Relaxed surfaces of Zr2Pd (I4/mmm)

Miller indices refer to the conventional cell with roughly a = 3.3 Å, c = 10.9 Å. A slab's termination, or an adsorbate's site, needn't be the most stable one. Unless it was free, the lattice is the bulk crystal's, which may come from another functional.

A (103) slab with O added as an adsorbate (1 O, 8 Pd and 16 Zr atoms), relaxed in RPBE with the first 12 atoms held:
25
Lattice="6.7306 0 0 -1.6827 7.4465 0 0 0 22.5664" pbc="T T F"
Zr 0 5.316 6.324
Zr 3.365 5.316 6.324
Zr 0 0.505 6.366
Zr 3.365 0.505 6.366
Pd 1.683 2.934 6.53
Pd 5.048 2.934 6.53
Pd 1.683 0.603 8.625
Pd 5.048 0.603 8.625
Zr 0 3.02 8.727
Zr 3.365 3.02 8.727
Zr 1.683 5.681 8.888
Zr 5.048 5.681 8.888
Zr 0.021 0.701 11.224
Zr 3.344 0.678 11.218
Zr 5.029 3.347 11.309
Zr 1.702 3.374 11.33
Pd -0.018 5.712 11.373
Pd 3.379 5.768 11.467
Pd -0.035 3.422 13.478
Pd 3.399 3.527 13.539
Zr 5.042 1.124 13.712
Zr 1.7 1.194 13.824
Zr 1.659 5.879 13.752
Zr 5.074 5.903 13.759
O 0.008 6.719 14.715

A (103) slab with O added as an adsorbate (1 O, 8 Pd and 16 Zr atoms), relaxed in RPBE with the first 12 atoms held:
25
Lattice="6.7306 0 0 -1.6827 7.4465 0 0 0 22.5664" pbc="T T F"
Zr 0 5.316 6.324
Zr 3.365 5.316 6.324
Zr 0 0.505 6.366
Zr 3.365 0.505 6.366
Pd 1.683 2.934 6.53
Pd 5.048 2.934 6.53
Pd 1.683 0.603 8.625
Pd 5.048 0.603 8.625
Zr 0 3.02 8.727
Zr 3.365 3.02 8.727
Zr 1.683 5.681 8.888
Zr 5.048 5.681 8.888
Zr -0.006 0.741 11.189
Zr 3.362 0.736 11.178
Zr 1.689 3.385 11.36
Zr 5.04 3.385 11.37
Pd -0.074 5.812 11.362
Pd 3.439 5.799 11.378
Pd -0.007 3.513 13.531
Zr 1.678 5.906 13.53
Pd 3.366 3.416 13.561
Zr 1.64 1.069 13.829
Zr 5.09 1.079 13.841
Zr 5.051 5.937 13.829
O -0.005 0.207 14.938

A (103) slab with CO added as an adsorbate (1 C, 1 O, 8 Pd and 16 Zr atoms), relaxed in RPBE with the first 12 atoms held:
26
Lattice="6.7306 0 0 -1.6827 7.4465 0 0 0 22.5664" pbc="T T F"
Zr 0 5.316 6.324
Zr 3.365 5.316 6.324
Zr 0 0.505 6.366
Zr 3.365 0.505 6.366
Pd 1.683 2.934 6.53
Pd 5.048 2.934 6.53
Pd 1.683 0.603 8.625
Pd 5.048 0.603 8.625
Zr 0 3.02 8.727
Zr 3.365 3.02 8.727
Zr 1.683 5.681 8.888
Zr 5.048 5.681 8.888
Zr -0.031 0.684 11.223
Zr 3.368 0.747 11.263
Zr 1.658 3.347 11.309
Zr 5.063 3.422 11.336
Pd 3.284 5.694 11.287
Pd 0.118 5.817 11.392
Pd 3.238 3.414 13.48
Pd 0.146 3.602 13.535
Zr 5.164 5.863 13.702
Zr 1.557 1.087 13.848
Zr 5.078 1.347 13.843
Zr 1.973 6.024 13.843
C 3.572 6.85 14.922
O 6.467 0.091 15.157

A (103) slab with CO added as an adsorbate (1 C, 1 O, 8 Pd and 16 Zr atoms), relaxed in RPBE with the first 12 atoms held:
26
Lattice="6.7306 0 0 -1.6827 7.4465 0 0 0 22.5664" pbc="T T F"
Zr 0 5.316 6.324
Zr 3.365 5.316 6.324
Zr 0 0.505 6.366
Zr 3.365 0.505 6.366
Pd 1.683 2.934 6.53
Pd 5.048 2.934 6.53
Pd 1.683 0.603 8.625
Pd 5.048 0.603 8.625
Zr 0 3.02 8.727
Zr 3.365 3.02 8.727
Zr 1.683 5.681 8.888
Zr 5.048 5.681 8.888
Zr 0.071 0.718 11.198
Zr 3.403 0.694 11.25
Zr 5.044 3.329 11.31
Zr 1.717 3.405 11.308
Pd -0.092 5.746 11.425
Pd 3.373 5.8 11.504
Pd -0.009 3.489 13.457
Pd 3.384 3.483 13.548
Zr 1.507 5.942 13.741
Zr 1.807 1.333 13.842
Zr 4.91 5.706 13.775
Zr 5.191 1.105 13.917
C 0.187 0.146 14.804
O -0.28 6.854 14.927

A (103) slab (8 Pd and 16 Zr atoms), relaxed in RPBE with the first 12 atoms held:
24
Lattice="6.7306 0 0 -1.6827 7.4465 0 0 0 22.5664" pbc="T T F"
Zr 0 5.316 6.324
Zr 3.365 5.316 6.324
Zr 0 0.505 6.366
Zr 3.365 0.505 6.366
Pd 1.683 2.934 6.53
Pd 5.048 2.934 6.53
Pd 1.683 0.603 8.625
Pd 5.048 0.603 8.625
Zr 0 3.02 8.727
Zr 3.365 3.02 8.727
Zr 1.683 5.681 8.888
Zr 5.048 5.681 8.888
Zr 0 0.694 11.185
Zr 3.364 0.691 11.183
Zr 1.684 3.355 11.337
Zr 5.049 3.357 11.341
Pd -0.007 5.769 11.454
Pd 3.371 5.771 11.454
Pd -0.001 3.453 13.539
Pd 3.371 3.454 13.54
Zr 1.684 1.073 13.748
Zr 5.046 1.065 13.748
Zr 1.683 5.876 13.707
Zr 5.048 5.882 13.714
